Crystal record: CsKPdO2 (C2/m)

This crystal was built from Rb2PdO2 (Immm; itself a constructed crystal) by replacing 50% of the Rb by K in an ordered pattern, then replacing Rb by Cs.

Method
The geometry is from r2SCAN (our DFT code, 500 eV cutoff) under symmetry constraints. Values from the hybrid HSE06 (our DFT code), PBEsol (our DFT code) and the machine-learned potential MACE-MPA-0 follow a separate relaxation.

Computing times, on virtual CPUs of a shared AMD EPYC server
Method | k-points | One run
r2SCAN (our DFT code) | 5×5×4 | 48 s on 1 CPU
r2SCAN (VASP) | 5×5×4 | not given
PBEsol (our DFT code) | 5×5×4 | 37 s on 1 CPU
TPSS (VASP) | 5×5×4 | not given
TASK (VASP) | 5×5×4 | not given
HSE06 (our DFT code) | 5×5×4 | 65 s on 2 CPUs
M08-HX (VASP) | 3×3×2 | not given
MACE-MPA-0 | n/a | under 1 s on 1 CPU
One run is the wall time to compute the 10-atom cell from scratch, at fixed geometry with those k-points, plus any analysis of its bands, orbitals and charges, which differs between methods.

Properties
Property | r2SCAN | HSE06 | PBEsol | MACE-MPA-0
Band gap (eV) | 1.49 | 3.10 | 1.10 | n/a
Formation energy (eV/atom) | −1.103 | −0.968 | −1.015 | −1.047
Volume per atom (Å³) | 18.67 | 19.09 | 17.96 | 20.37
Mean static permittivity | n/a | n/a | 11.8 | n/a
Bulk modulus (GPa) | n/a | n/a | 52 | 38
Harmonic-mean electron mass (m_e) | 1.920 | n/a | 1.561 | n/a

In r2SCAN the gap is indirect; the valence edge is mainly O p and Pd d; the conduction edge is mainly Pd d and O p. M08-HX typically makes a semiconductor's gap 2.1 eV too wide. The hybrid M08-HX in the program VASP disagrees on the band gap, giving 6.13 eV.

Stability
At 0 K, r2SCAN finds no imaginary vibration at the zone centre.

Structure
data_CsKPdO2
_symmetry_space_group_name_H-M 'C2/m'
_symmetry_Int_Tables_number 12
_cell_length_a 9.963
_cell_length_b 6.174
_cell_length_c 6.381
_cell_angle_alpha 90
_cell_angle_beta 107.95
_cell_angle_gamma 90
loop_
_atom_site_label
_atom_site_fract_x
_atom_site_fract_y
_atom_site_fract_z
O1 0 0.2152 0.5
O2 0 0.2145 0
K1 0.3514 0 0.1816
Cs1 0.3083 0 0.6639
Pd1 0.0019 0 0.2484